Relaxed structures: amorphous SiO2/HfO2 with an oxide layer of 50% Rb and 50% Y

Each slab has the added oxide between SiO2 below and HfO2 above. Learned potentials melted, quenched and relaxed it. DFT then relaxed only its middle, for up to 12 steps.

A slab (Hf24O104Rb4Si24Y4), relaxed in r2SCAN:
160
Lattice="10.5 0 0 0 10.5 0 0 0 30" pbc="T T F"
O 9.567 7.525 5.487
O 6.724 8.22 5.465
O 1.742 6.793 5.942
O 4.538 7.1 5.986
Si 8.147 7.855 6.255
Si 5.357 8.448 6.404
Si 0.199 6.823 6.465
O 7.968 3.675 6.635
O 10.166 5.298 6.715
Si 3.17 6.574 6.715
O 4.016 9.436 6.746
O 6.979 1.038 6.928
O 5.403 3.307 6.915
O 3.407 5.007 6.966
O 8.493 9.266 7.037
O 7.877 6.436 7.099
Si 6.842 2.643 7.263
Si 8.683 5.002 7.321
Si 7.304 10.127 7.748
O 6.141 8.973 7.761
Si 4.506 4.257 7.882
O 0.11 7.643 7.867
O 3.148 7.397 8.119
Si 3.329 9.028 8.194
Rb 1.35 1.89 8.261
O 1.824 9.548 8.444
O 5.345 5.358 8.795
O 6.963 2.756 8.873
O 3.683 3.305 8.893
O 8.854 4.557 8.894
Si 0.592 8.653 9.031
O 7.638 0.006 9.275
O 9.391 1.949 9.521
O 4.172 9.455 9.51
O 10.077 9.801 9.514
Si 8.296 3.194 9.706
Si 8.996 0.408 10.047
O 1.021 7.785 10.319
Si 5.335 5.732 10.407
Si 3.421 3.584 10.481
O 6.593 8.516 10.65
O 2.189 4.602 10.735
O 4.484 7.095 10.72
Si 4.971 8.682 10.746
O 2.949 2.105 10.943
O 6.849 5.944 10.897
O 9.074 7.356 10.912
O 4.731 4.354 11.073
O 7.897 3.112 11.262
Si 7.521 7.377 11.425
O 8.644 0.586 11.598
Si 0.059 7.403 11.607
O 4.575 9.617 11.992
O 6.144 1.274 12.237
O 0.471 5.903 12.177
Si 7.712 1.783 12.317
Si 1.753 4.835 12.324
O 1.211 0.583 12.435
Si 2.289 1.781 12.428
O 0.138 8.608 12.677
O 1.528 3.209 12.8
Si 4.988 0.363 12.991
O 7.473 7.507 12.977
O 3.642 1.333 13.252
O 2.811 5.393 13.328
Si 0.524 9.988 13.531
O 8.131 2.255 13.75
Rb 6.682 4.684 13.822
O 9.872 0.154 14.388
O 5.495 10.241 14.365
O 1.799 9.582 14.463
Y 6.749 8.177 14.932
O 5.293 6.766 15.021
Rb 10.417 5.65 15.143
Y 3.518 5.816 15.372
Y 8.762 1.588 15.796
Rb 1.939 1.75 15.845
O 1.998 7.24 15.758
O 8.192 6.843 15.868
Si 1.81 8.807 15.918
O 6.671 1.814 16.363
O 10.152 3.135 16.383
Y 5.154 0.273 16.545
O 3.351 4.012 16.502
O 7.033 4.569 16.569
O 0.411 9.121 16.677
O 3.123 9.442 16.721
O 6.697 9.321 16.817
Si 7.702 5.939 17.083
Hf 6.428 3.143 17.882
O 4.61 1.998 18.014
O 8.972 5.482 18.082
O 6.774 6.755 18.172
O 8.616 0.094 18.302
O 1.512 2.623 18.331
O 8.421 2.758 18.301
Hf 10.272 3.739 18.288
O 1.501 5.126 18.344
O 1.559 0.093 18.525
Hf 3.212 3.777 18.466
O 5.1 4.607 18.575
Hf 10.329 9.438 18.583
O 5.01 9.941 18.679
Hf 7.034 9.006 18.82
Hf 3.061 9.16 18.812
O 8.906 8.121 19.144
O 3.672 7.306 19.183
O 1.255 8.126 19.318
O 6.555 2.298 19.818
Hf 8.46 1.392 19.918
Hf 5.234 6.167 19.887
Hf 1.658 6.278 19.931
Hf 4.92 1.13 19.962
Hf 1.463 1.426 20.017
Hf 8.381 6.352 19.974
O 10.207 2.547 20.053
O 3.303 2.376 20.163
O 6.597 7.673 20.332
O 3.295 5.113 20.405
O 10.273 5.456 20.382
O 6.915 10.383 20.394
O 10.258 10.483 20.413
O 6.918 5.054 20.454
O 3.227 10.297 20.477
O 1.538 1.059 22.089
O 5.05 1.06 22.086
O 8.543 1.066 22.086
O 1.547 6.309 22.081
O 5.042 6.311 22.084
O 8.542 6.314 22.081
O 1.544 3.779 22.277
O 5.043 3.781 22.274
O 8.543 3.786 22.281
O 1.541 9.031 22.279
O 5.043 9.033 22.283
O 8.542 9.037 22.277
Hf 3.293 4.897 22.564
Hf 6.792 4.9 22.564
Hf 10.294 4.898 22.564
Hf 3.292 10.146 22.569
Hf 6.793 10.152 22.571
Hf 10.292 10.151 22.57
Hf 1.542 2.312 23.672
Hf 5.044 2.314 23.668
Hf 8.543 2.313 23.673
Hf 1.541 7.559 23.667
Hf 5.042 7.561 23.67
Hf 8.541 7.564 23.666
O 3.295 1.017 24.039
O 6.797 1.019 24.047
O 10.29 1.018 24.047
O 3.293 6.265 24.039
O 6.792 6.268 24.038
O 10.295 6.267 24.035
O 3.294 3.459 24.095
O 6.79 3.462 24.093
O 10.294 3.461 24.096
O 3.289 8.707 24.098
O 6.793 8.71 24.096
O 10.291 8.709 24.094

A slab (Hf24O104Rb4Si24Y4), relaxed in r2SCAN:
160
Lattice="10.5 0 0 0 10.5 0 0 0 29" pbc="T T F"
O 8.241 4.316 5.033
O 5.349 4.508 5.166
O 0.232 5.026 5.153
O 10.277 2.437 5.555
O 2.716 5.594 5.566
O 0.695 7.567 5.623
Si 9.689 3.949 5.739
Si 6.854 4.629 5.848
O 0.072 10.287 5.801
O 8.18 1.117 5.995
Si 1.188 6.043 5.97
O 2.595 9.152 5.982
Si 3.985 4.705 6.092
O 5.634 1.477 6.215
O 3.477 3.138 6.33
Si 0.996 9.025 6.29
Si 9.772 1.103 6.353
O 6.851 6.189 6.358
O 5.046 8.304 6.795
Si 7.044 1.832 6.91
Si 4.295 1.884 7.027
O 6.988 3.467 6.999
Si 3.743 9.258 7.131
O 3.729 0.395 7.345
O 4.532 5.652 7.342
Si 5.669 6.847 7.297
O 9.613 4.097 7.366
O 0.929 5.877 7.581
O 0.747 9.041 7.9
O 9.845 1.242 8.005
O 7.288 1.22 8.406
O 4.702 2.615 8.412
Si 10.188 5.199 8.405
O 3.22 8.6 8.524
O 8.946 6.193 8.689
O 6.398 7.083 8.722
Si 8.717 0.996 9.153
Si 1.734 8.501 9.2
O 6.338 4.666 9.353
Si 7.369 5.988 9.457
Si 4.946 3.776 9.6
O 0.621 4.656 9.665
O 1.784 6.968 9.732
O 3.473 4.627 9.795
Rb 5.561 9.682 9.857
O 8.771 10.062 9.954
Si 2.02 5.437 10.264
O 1.687 9.518 10.43
O 8.915 1.839 10.547
Rb 2.082 2.09 10.702
O 5.293 2.727 10.754
O 7.585 6.374 10.959
Si 9.116 0.373 11.401
O 1.934 5.441 11.843
O 0.12 0.352 11.873
O 6.511 8.51 12.107
Si 1.373 9.771 12.1
O 5.706 0.539 12.202
Si 5.514 2.18 12.304
Si 7.036 6.947 12.451
O 8.152 0.012 12.596
O 2.501 0.146 12.791
Rb 9.088 4.022 12.781
O 0.881 8.429 12.753
O 4.131 2.611 12.976
O 5.864 6.023 12.975
Si 6.66 9.914 12.952
O 6.648 2.969 13.08
O 1.361 3.252 13.081
O 8.365 6.956 13.303
Si 1.765 4.791 13.388
Y 5.183 4.34 14.195
O 3.104 4.998 14.242
Y 2.563 1.903 14.313
O 0.597 5.511 14.277
Y 10.169 7.557 14.29
O 6.359 9.678 14.481
O 9.121 9.312 15.21
O 4.21 2.753 15.735
Rb 3.498 8.916 15.71
O 1.346 0.438 15.832
O 1.425 2.998 15.934
Hf 7.311 8.888 16.143
O 7.49 6.94 16.173
O 0.758 7.959 16.184
O 6.056 4.339 16.344
Y 1.313 5.095 16.632
Hf 10.453 9.646 16.739
Si 1.281 1.721 16.916
Si 4.685 3.646 16.998
O 3.531 4.826 17.313
O 5.753 9.382 17.297
Hf 7.576 5.374 17.376
O 9.725 5.426 17.367
O 10.28 1.567 17.516
O 8.521 9.541 17.639
O 2.502 1.348 17.935
O 4.98 2.896 18.427
O 5.59 6.091 18.354
O 8.066 3.312 18.474
O 1.297 3.613 18.543
O 1.582 6.394 18.605
O 3.282 9.242 18.59
O 0.403 9.642 18.727
Hf 3.548 6.146 19.012
O 8.084 6.299 19.014
Hf 10.099 2.68 19.248
Hf 5.214 9.654 19.166
Hf 10.116 6.263 19.283
O 6.622 0.62 19.526
Hf 2.87 2.707 19.539
Hf 8.45 9.759 19.621
Hf 6.71 2.718 19.729
Hf 2.015 10.251 19.661
O 6.822 8.529 19.766
O 3.896 0.918 20.142
O 1.213 1.581 20.087
O 3.62 4.56 20.133
Hf 6.422 6.512 20.131
O 4.47 7.656 20.143
O 9.141 1.113 20.165
O 9.817 4.534 20.188
O 9.519 8.025 20.191
O 6.355 4.508 20.424
O 2.705 2.783 21.792
O 7.954 2.776 21.793
O 2.704 6.278 21.792
O 7.953 6.28 21.792
O 2.703 9.777 21.791
O 7.953 9.779 21.793
O 5.233 2.778 21.99
O 10.484 2.777 21.988
O 5.232 6.279 21.988
O 10.482 6.274 21.989
O 5.233 9.779 21.989
O 10.48 9.776 21.989
Hf 4.121 1.027 22.273
Hf 9.369 1.028 22.275
Hf 4.119 4.529 22.276
Hf 9.369 4.525 22.276
Hf 4.119 8.029 22.274
Hf 9.368 8.025 22.275
Hf 1.457 2.777 23.379
Hf 6.706 2.777 23.379
Hf 1.456 6.275 23.379
Hf 6.705 6.278 23.378
Hf 1.455 9.776 23.376
Hf 6.707 9.778 23.38
O 2.753 1.029 23.744
O 8 4.529 23.747
O 2.753 8.027 23.749
O 0.311 1.028 23.802
O 5.561 1.027 23.804
O 8.003 1.031 23.75
O 0.31 4.526 23.805
O 2.752 4.531 23.751
O 5.559 4.529 23.803
O 0.312 8.026 23.799
O 5.562 8.03 23.802
O 8.004 8.028 23.751

A slab (Hf24O104Rb4Si24Y4), relaxed in r2SCAN:
160
Lattice="10.5 0 0 0 10.5 0 0 0 29" pbc="T T F"
O 6.974 1.133 5.112
O 1.548 0.157 5.336
O 4.211 0.313 5.292
O 9.504 0.503 5.302
O 8.792 3.213 5.301
Si 8.408 1.641 5.7
O 10.424 8.464 5.829
O 9.564 5.928 5.95
Si 5.689 0.572 5.962
Si 2.854 0.858 6.008
Si 0.152 10.073 5.995
O 3.076 2.492 6.083
Si 8.686 4.574 6.247
O 7.142 5.053 6.228
O 6.045 9.573 6.457
Si 9.586 7.378 6.727
O 4.683 4.481 6.845
O 8.088 7.968 6.826
O 5.433 1.809 6.999
Si 4.251 2.934 7.145
O 8.391 1.663 7.335
Si 5.97 5.375 7.292
O 5.741 6.997 7.371
Si 6.633 8.383 7.369
O 2.651 0.529 7.618
O 0.215 10.229 7.631
O 0.504 2.255 7.673
O 9.149 4.119 7.741
Si 9.465 2.589 8.137
Si 1.196 0.878 8.252
O 10.138 7.206 8.26
O 3.826 2.789 8.684
O 6.43 4.784 8.728
O 6.766 9.087 8.811
O 3.442 5.679 9.243
O 4.246 8.34 9.351
O 1.738 7.643 9.632
O 9.345 2.109 9.661
Si 0.269 6.878 9.687
Si 3.617 4.107 9.758
O 1.221 0.909 9.878
Si 3.312 7.157 9.966
Si 5.6 9.117 9.983
O 5.335 0.23 10.111
Si 6.43 4.144 10.22
O 0.381 5.339 10.182
O 6.619 2.547 10.296
Si 10.448 1.603 10.722
O 2.383 3.768 10.706
O 4.895 4.286 10.745
O 9.956 7.771 10.78
Si 6.111 1.229 11.12
O 7.483 4.96 11.123
Si 1.009 4.352 11.383
O 5.921 8.47 11.372
O 10.069 0.259 11.549
Y 1.672 9.176 11.531
O 0.237 2.908 11.588
O 3.258 7.32 11.576
O 7.482 0.6 11.689
O 5.102 1.529 12.362
Si 9.636 7.79 12.399
Si 8.715 0.058 12.541
O 3.111 10.181 12.583
Si 7.571 5.517 12.661
O 8.551 8.948 12.723
O 1.118 5.055 12.778
O 9.007 6.362 12.861
O 6.329 6.349 13.113
O 0.539 8.204 13.052
Y 4.838 7.87 13.207
Si 4.26 0.529 13.4
Rb 4.117 4.32 13.434
O 7.804 4.234 13.625
O 9.092 0.842 13.838
O 5.165 9.888 14.087
O 3.553 1.547 14.455
Y 10.387 5.018 14.68
O 0.559 3.025 15.087
O 4.446 6.847 15.236
Si 7.447 4.2 15.266
Rb 7.438 8.247 15.511
Rb 2.041 8.527 15.528
O 5.916 4.354 15.648
Hf 9.623 1.479 15.666
O 8.214 2.887 15.739
Hf 2.326 2.414 15.78
O 8.299 5.493 15.836
O 0.976 6.118 15.984
O 1.036 0.671 16.111
O 3.162 4.173 16.145
O 8.623 10.463 16.443
Hf 4.575 5.519 16.738
Rb 4.786 0.129 16.873
O 2.698 1.906 17.664
O 9.944 4.517 17.734
O 6.387 6.557 17.74
O 9.901 1.841 17.831
O 9.739 7.094 17.846
O 3.016 6.497 17.926
O 6.68 1.514 17.957
Hf 8.258 5.647 17.992
Hf 0.982 5.881 17.958
Hf 1.205 0.553 18.194
Hf 8.291 0.435 18.349
O 2.26 9.408 18.263
O 5.016 4.085 18.503
O 4.814 8.975 18.907
O 7.769 9.123 19.036
O 10.157 9.981 18.958
O 8.005 4.112 19.235
O 1.234 4.354 19.34
Hf 6.325 2.809 19.375
Y 3.119 3.214 19.394
Hf 9.973 3.163 19.383
Hf 6.248 7.775 19.419
Hf 3.119 7.966 19.363
Hf 9.688 8.191 19.518
O 1.075 7.177 19.749
O 1.111 1.723 19.884
O 8.169 6.751 19.893
O 8.309 1.692 19.987
O 4.703 1.784 20.004
O 4.643 6.706 20.04
O 2.909 2.853 21.584
O 6.421 2.851 21.587
O 9.917 2.853 21.587
O 2.913 8.1 21.579
O 6.421 8.1 21.581
O 9.916 8.101 21.58
O 2.912 0.324 21.779
O 6.417 0.323 21.776
O 9.914 0.324 21.781
O 2.915 5.573 21.779
O 6.413 5.571 21.775
O 9.913 5.572 21.779
Hf 1.163 1.44 22.07
Hf 4.664 1.437 22.063
Hf 8.166 1.441 22.068
Hf 1.163 6.687 22.061
Hf 4.665 6.687 22.064
Hf 8.164 6.689 22.062
Hf 2.913 4.101 23.171
Hf 6.414 4.103 23.17
Hf 9.913 4.102 23.172
Hf 2.913 9.348 23.166
Hf 9.914 9.349 23.167
Hf 6.416 9.352 23.166
O 1.166 2.805 23.546
O 4.661 2.806 23.534
O 8.169 2.807 23.545
O 1.166 8.052 23.536
O 4.665 8.055 23.534
O 8.167 8.055 23.537
O 1.162 5.248 23.593
O 4.665 5.249 23.596
O 8.16 5.25 23.593
O 1.163 10.495 23.596
O 4.665 10.496 23.588
O 8.163 10.498 23.595

A slab (Hf24O104Rb4Si24Y4), relaxed in r2SCAN:
160
Lattice="10.5 0 0 0 10.5 0 0 0 29" pbc="T T F"
O 3.003 5.303 5.071
O 2.218 7.992 5.104
O 0.328 6.162 5.304
O 0.389 10.054 5.341
O 3.007 0.001 5.634
O 3.948 2.685 5.625
Si 1.937 6.441 5.609
O 8.006 0.011 5.762
O 9.13 8.247 5.83
Si 4.059 4.326 5.917
O 5.602 4.932 5.851
Si 1.809 9.397 5.866
O 8.254 5.712 6.069
Si 9.46 9.825 6.125
Si 9.542 6.713 6.182
Si 3.913 1.186 6.343
O 5.473 0.71 6.499
Si 6.841 5.403 6.848
Si 6.946 0.243 7.005
O 2.064 6.485 7.234
O 3.537 4.511 7.397
O 1.465 8.93 7.429
O 9.767 10.467 7.615
O 6.519 6.773 7.672
O 10.076 6.903 7.708
O 3.166 1.264 7.789
O 7.048 4.171 7.904
O 6.835 9.361 7.875
O 7.665 1.368 7.956
Si 1.074 7.456 8.069
Si 9.141 1.09 8.631
Si 6.793 7.977 8.73
O 10.055 2.446 8.867
Si 3.356 4.168 8.956
O 2.055 3.204 9.151
Si 3.345 0.712 9.441
O 4.84 3.695 9.377
Si 6.422 4.058 9.397
O 8.126 7.799 9.592
O 4.829 10.465 9.592
O 1.265 7.41 9.675
O 5.48 7.986 9.684
Si 0.55 3.291 9.756
O 0.302 4.911 9.821
O 2.946 5.408 9.989
O 2.122 10.324 9.961
O 9.229 0.605 10.195
O 7.228 2.933 10.232
O 6.542 5.427 10.265
Si 1.425 5.933 10.37
O 3.588 1.841 10.642
Si 5.394 9.32 10.598
O 0.212 2.721 11.234
Si 8.137 8.27 11.157
O 6.915 9.415 11.245
Si 9.772 1.393 11.555
O 9.588 8.658 11.576
Y 1.104 9.256 11.621
O 4.346 9.082 11.798
Si 7.179 2.82 11.859
Si 6.701 5.707 11.871
O 1.383 6.157 11.943
O 7.735 6.95 12.083
Si 4.106 2.098 12.15
O 8.398 1.87 12.325
O 5.739 2.22 12.268
O 0.183 0.489 12.49
O 7.372 4.327 12.473
O 5.344 6.043 12.628
O 3.407 3.407 12.777
Y 3.338 5.519 12.839
O 3.729 0.801 13.075
Si 4.01 9.708 13.269
O 2.535 9.021 13.521
Y 0.038 5.599 13.941
O 0.055 7.75 14.188
O 5.11 9.366 14.363
O 9.688 3.513 14.507
O 2.138 6.034 14.584
Rb 8.97 0.471 14.811
Rb 1.723 1.948 14.853
Rb 7.799 7.699 15.122
Hf 1.721 8.098 15.179
O 9.766 5.741 15.932
O 0.979 9.99 15.953
Hf 8.803 3.947 16.183
O 3.475 8.06 16.246
O 3.769 0.59 16.369
Hf 4.89 9.441 16.39
Rb 3.919 5.026 16.529
O 7.144 5.137 16.487
O 6.787 10.253 16.485
O 8.294 2.207 17.357
O 1.082 7.942 17.384
Si 0.853 9.615 17.504
O 10.13 3.83 17.659
O 5.844 7.837 17.723
O 2.375 2.849 17.882
O 5.422 2.264 17.979
Y 0.015 5.983 18.001
Hf 6.974 0.905 18.052
O 8.719 7.229 18.057
Hf 3.513 1.255 18.194
Hf 6.909 6.094 18.203
O 9.953 9.893 18.243
O 2.13 9.958 18.506
O 4.96 10.258 18.568
O 2.176 5.816 18.778
O 5.207 5.176 18.857
Hf 2.207 7.778 19.242
O 7.665 4.555 19.288
Hf 9.225 3.209 19.415
O 7.449 9.897 19.395
Hf 8.996 8.595 19.479
Hf 5.752 3.469 19.583
Hf 1.812 3.757 19.596
Hf 5.714 8.702 19.562
O 0.067 4.73 19.877
O 7.379 2.104 19.968
O 0.452 2.213 19.994
O 3.845 2.444 20.027
O 7.257 7.383 20.043
O 0.326 7.6 19.953
O 4.001 7.662 20.011
O 9.13 8.653 21.649
O 2.123 3.405 21.669
O 5.62 3.406 21.665
O 9.121 3.407 21.666
O 2.124 8.653 21.652
O 5.627 8.656 21.651
O 5.625 6.127 21.844
O 9.125 6.126 21.849
O 2.125 0.878 21.856
O 5.624 0.88 21.86
O 9.127 0.88 21.854
O 2.127 6.123 21.852
Hf 0.375 1.994 22.148
Hf 7.376 1.995 22.149
Hf 0.377 7.241 22.132
Hf 3.875 7.242 22.131
Hf 7.376 7.244 22.13
Hf 3.874 1.995 22.152
Hf 5.624 4.662 23.245
Hf 9.123 4.659 23.248
Hf 2.125 9.902 23.24
Hf 5.626 9.904 23.241
Hf 9.127 9.902 23.237
Hf 2.126 4.658 23.25
O 0.371 3.36 23.622
O 3.876 3.363 23.625
O 7.373 3.365 23.621
O 0.375 8.605 23.608
O 3.879 8.61 23.603
O 7.378 8.611 23.603
O 0.375 0.547 23.669
O 3.872 0.55 23.675
O 7.378 0.551 23.67
O 0.375 5.803 23.666
O 3.877 5.808 23.666
O 7.372 5.809 23.664

A slab (Hf24O104Rb4Si24Y4), relaxed in r2SCAN:
160
Lattice="10.5 0 0 0 10.5 0 0 0 29" pbc="T T F"
O 5.545 3.432 5.233
O 0.218 3.483 5.228
O 7.656 1.917 5.302
O 2.867 2.865 5.266
O 0.972 0.906 5.365
O 0.403 8.743 5.422
O 8.999 10.304 5.421
O 10.279 6.094 5.539
O 8.203 4.44 5.638
Si 1.363 2.436 5.755
Si 7.058 3.302 5.85
Si 0.024 10.211 5.943
Si 9.795 4.607 5.989
O 2.228 7.192 5.951
Si 4.264 2.882 6.113
Si 7.805 0.562 6.167
Si 0.621 7.326 6.162
O 6.435 10.212 6.162
O 4.045 9.175 6.412
O 4.459 1.349 6.641
Si 5.028 10.358 6.945
Si 3.308 7.849 6.96
O 4.31 6.599 7.25
O 1.403 2.57 7.377
O 6.815 3.069 7.421
O 4.238 3.925 7.37
O 10.083 4.404 7.6
O 0.079 10.281 7.58
O 8.265 0.832 7.712
O 0.199 7.421 7.746
O 2.075 5.135 7.782
Si 3.682 5.298 8.004
Si 1.043 3.939 8.177
O 2.537 8.238 8.349
O 5.268 10.115 8.524
Si 9.358 0.05 8.633
Si 7.08 4.04 8.692
O 6.563 5.462 8.778
Si 1.12 7.941 9.017
O 8.758 9.15 9.092
O 3.779 5.429 9.621
O 9.764 1.205 9.658
O 0.92 3.424 9.716
O 7.739 3.311 9.95
O 0.786 9.299 9.878
Si 4.929 9.408 10.044
O 6.444 8.493 10.137
O 1.574 6.86 10.168
O 4.158 7.957 10.287
O 3.336 10.238 10.327
Si 8.007 8.612 10.425
Si 0.23 2.152 10.506
Si 3.204 6.69 10.552
Si 1.845 10.087 10.915
Rb 3.847 2.666 10.955
O 1.38 1.191 11.097
O 8.812 7.461 11.19
O 5.495 10.411 11.332
Si 8.141 3.087 11.533
O 8.179 9.902 11.478
O 9.74 2.789 11.627
O 7.232 1.768 11.946
Si 6.906 0.181 12.038
O 3.334 6.334 12.074
Rb 6.252 6.362 12.208
O 1.551 9.358 12.322
O 7.658 4.045 12.687
Y 10.286 8.058 12.748
O 2.818 3.843 13.374
O 6.782 10.492 13.658
Rb 3.699 9.991 13.988
Y 2.902 6.095 14.114
O 0.599 6.573 14.072
Y 6.811 2.615 14.243
O 9.047 9.097 14.212
O 4.665 2.015 14.271
Si 3.938 3.445 14.418
O 5.295 4.447 14.395
O 4.72 7.518 14.636
Si 7.805 9.875 14.837
Rb 0.737 2.256 15.186
O 8.103 0.728 15.706
O 6.872 8.859 15.716
O 3.369 4.089 15.848
O 9.711 4.437 15.796
Si 5.559 7.856 15.946
O 2.305 6.958 15.991
O 7.11 3.559 16.102
Hf 0.284 6.11 16.09
Hf 5.451 4.652 16.516
O 6.353 6.551 16.522
O 4.686 8.535 17.194
O 9.766 2.331 17.539
O 4.73 2.947 17.545
Hf 8.548 3.995 17.477
O 1.287 5.051 17.492
O 0.479 7.515 17.595
O 9.564 9.514 17.627
O 9.175 5.914 17.685
Hf 8.528 0.691 17.817
O 4.083 5.734 17.817
Hf 2.693 7.606 17.861
Y 8.157 7.827 17.888
O 1.94 2.16 18.099
Hf 2.858 3.894 18.134
O 2.163 9.474 18.28
O 7.004 9.954 18.335
O 6.651 4.722 18.372
O 7.407 2.206 18.617
Hf 0.421 9.089 19.139
Hf 5.572 2.383 19.232
Hf 0.278 5.871 19.226
Hf 5.355 9.255 19.161
Hf 0.388 2.495 19.276
Hf 5.434 5.966 19.341
O 6.624 7.57 19.336
O 4.645 0.624 19.628
O 9.861 0.61 19.615
O 9.497 4.075 19.57
O 1.645 7.291 19.634
O 1.588 4.165 19.727
O 4.149 7.633 19.679
O 9.489 7.598 19.747
O 4.354 4.045 19.783
O 0.217 2.336 21.372
O 5.466 2.335 21.371
O 0.219 5.837 21.374
O 5.469 5.837 21.373
O 0.218 9.335 21.372
O 5.469 9.335 21.373
O 2.94 2.334 21.567
O 8.19 2.333 21.566
O 2.939 5.832 21.568
O 8.191 5.833 21.568
O 2.941 9.331 21.568
O 8.19 9.333 21.568
Hf 4.053 0.583 21.855
Hf 9.304 0.583 21.855
Hf 4.054 4.082 21.856
Hf 9.305 4.082 21.856
Hf 4.055 7.583 21.857
Hf 9.304 7.584 21.856
Hf 1.468 2.332 22.956
Hf 6.717 2.331 22.956
Hf 1.468 5.831 22.959
Hf 6.719 5.831 22.958
Hf 1.468 9.33 22.958
Hf 6.718 9.331 22.956
O 0.172 0.585 23.329
O 5.421 0.587 23.329
O 0.172 4.085 23.33
O 5.423 4.085 23.328
O 0.172 7.587 23.332
O 5.421 7.585 23.331
O 2.614 0.581 23.378
O 7.863 0.581 23.379
O 2.614 4.081 23.382
O 7.864 4.081 23.381
O 2.613 7.579 23.381
O 7.863 7.581 23.38

A slab (Hf24O104Rb4Si24Y4), relaxed in r2SCAN:
160
Lattice="10.5 0 0 0 10.5 0 0 0 29" pbc="T T F"
O 1.528 5.65 5.228
O 10.086 7.745 5.327
O 2.357 2.89 5.429
O 7.409 8.107 5.415
O 4.692 8.739 5.368
O 2.846 0.21 5.476
O 0.362 1.265 5.503
O 2.122 8.178 5.847
O 3.949 4.829 5.852
Si 0.961 7.053 5.909
O 8.904 10.155 5.896
Si 1.901 1.433 5.991
Si 2.369 4.428 5.982
Si 8.849 8.543 6.048
O 8.444 2.309 6.128
O 6.804 4.389 6.141
Si 3.306 9.261 6.075
Si 5.981 8.136 6.179
Si 9.491 1.085 6.348
Si 5.364 5.053 6.622
O 5.612 6.641 6.662
Si 8.04 3.655 6.952
O 9.398 4.539 7.203
O 1.598 4.3 7.438
O 0.579 6.617 7.426
O 6.166 9.104 7.486
O 1.927 1.31 7.623
O 8.875 8.168 7.622
O 3.611 9.394 7.674
O 9.86 1.13 7.935
Si 0.256 5.11 7.941
O 5.057 4.369 8.053
O 7.438 3.297 8.429
Si 4.966 9.235 8.565
Si 0.757 1.27 8.74
Si 6.062 3.769 9.129
Si 8.799 8.159 9.23
O 0.105 5.098 9.538
O 5.15 0.008 9.553
O 4.823 7.961 9.578
O 0.966 2.546 9.704
O 5.187 2.577 9.702
O 8.262 9.588 9.713
O 0.864 10.498 9.742
O 10.283 7.918 9.81
O 7.855 7.005 9.896
O 6.446 4.831 10.245
O 2.377 7.587 10.298
Si 5.619 1.249 10.456
O 7.228 1.294 10.609
Si 3.894 7.709 10.926
Si 0.926 7.762 10.925
Si 7.443 5.845 10.957
Si 10.369 5.107 11.136
Si 8.018 10.454 11.062
Si 1.53 2.703 11.218
Si 0.516 0.029 11.331
O 3.051 3.154 11.374
O 8.799 5.104 11.458
O 9.477 0.399 11.639
O 4.177 6.268 11.656
O 0.528 6.439 11.804
O 0.545 3.828 11.869
O 0.836 9.059 11.92
O 1.348 1.264 11.976
O 4.954 1.398 11.957
O 3.999 8.863 12.006
O 7.166 9.691 12.147
O 6.674 6.251 12.327
Si 4.112 2.742 12.578
O 5.106 4.036 12.742
Si 5.178 5.687 12.812
Y 5.379 9.832 13.333
Rb 8.753 7.951 13.608
O 3.362 2.296 13.883
O 4.905 6.156 14.323
Rb 0.139 2.209 14.368
O 6.354 8.583 14.797
O 5.295 0.606 15.11
Rb 1.913 5.893 15.106
O 1.411 10.231 15.471
O 8.6 10.081 15.631
Y 3.099 1.103 15.8
O 9.561 4.155 16.025
O 10.058 7.502 15.954
Hf 5.446 7.191 16.126
Rb 5.283 3.562 16.234
Hf 6.669 10.096 16.28
O 2.209 3.062 16.361
Hf 10.367 9.533 16.453
O 4.808 8.928 16.801
Hf 9.159 6.021 17.003
O 7.192 6.888 17
O 7.192 1.481 17.14
Hf 8.805 2.649 17.188
O 4.118 6.075 17.189
O 10.242 1.215 17.375
O 7.674 4.392 17.642
O 0.551 5.491 17.841
O 3.853 0.939 17.857
Hf 1.855 3.86 18.101
O 7.13 9.597 18.222
O 0.518 9.371 18.312
O 9.333 7.258 18.646
O 3.759 3.827 18.693
Y 3.824 9.3 18.825
O 2.455 7.564 19.044
O 1.614 2.331 19.231
O 8.658 2.442 19.18
Hf 3.965 6.036 19.22
Hf 0.387 0.631 19.305
Hf 7.228 0.819 19.311
O 5.162 7.663 19.297
Hf 0.669 6.803 19.423
Y 7.29 7.68 19.402
Hf 3.946 1.933 19.537
O 5.939 2.496 19.474
Hf 7.359 4.049 19.548
O 2.025 5.25 19.913
O 5.753 5.23 19.94
O 2.247 0.016 19.977
O 5.392 0.075 19.972
O 8.954 5.136 20.02
O 9.026 10.46 19.974
O 0.33 1.288 21.57
O 3.831 1.287 21.572
O 7.333 1.29 21.571
O 0.333 6.536 21.569
O 3.832 6.537 21.567
O 7.331 6.539 21.569
O 0.335 4.011 21.765
O 3.833 4.01 21.766
O 7.333 4.012 21.765
O 0.338 9.262 21.767
O 3.834 9.26 21.767
O 7.333 9.262 21.766
Hf 2.084 5.125 22.053
Hf 5.583 5.126 22.053
Hf 9.084 5.126 22.052
Hf 2.086 10.376 22.057
Hf 5.584 10.376 22.056
Hf 9.085 10.375 22.054
Hf 0.334 2.539 23.154
Hf 3.834 2.54 23.156
Hf 7.334 2.54 23.154
Hf 0.335 7.789 23.154
Hf 3.833 7.788 23.154
Hf 7.332 7.79 23.153
O 2.082 1.248 23.526
O 5.583 1.247 23.526
O 9.084 1.243 23.526
O 2.086 6.497 23.523
O 5.582 6.496 23.524
O 9.082 6.494 23.524
O 2.084 3.688 23.583
O 5.584 3.688 23.58
O 9.084 3.685 23.577
O 2.084 8.937 23.585
O 5.583 8.937 23.582
O 9.084 8.934 23.577
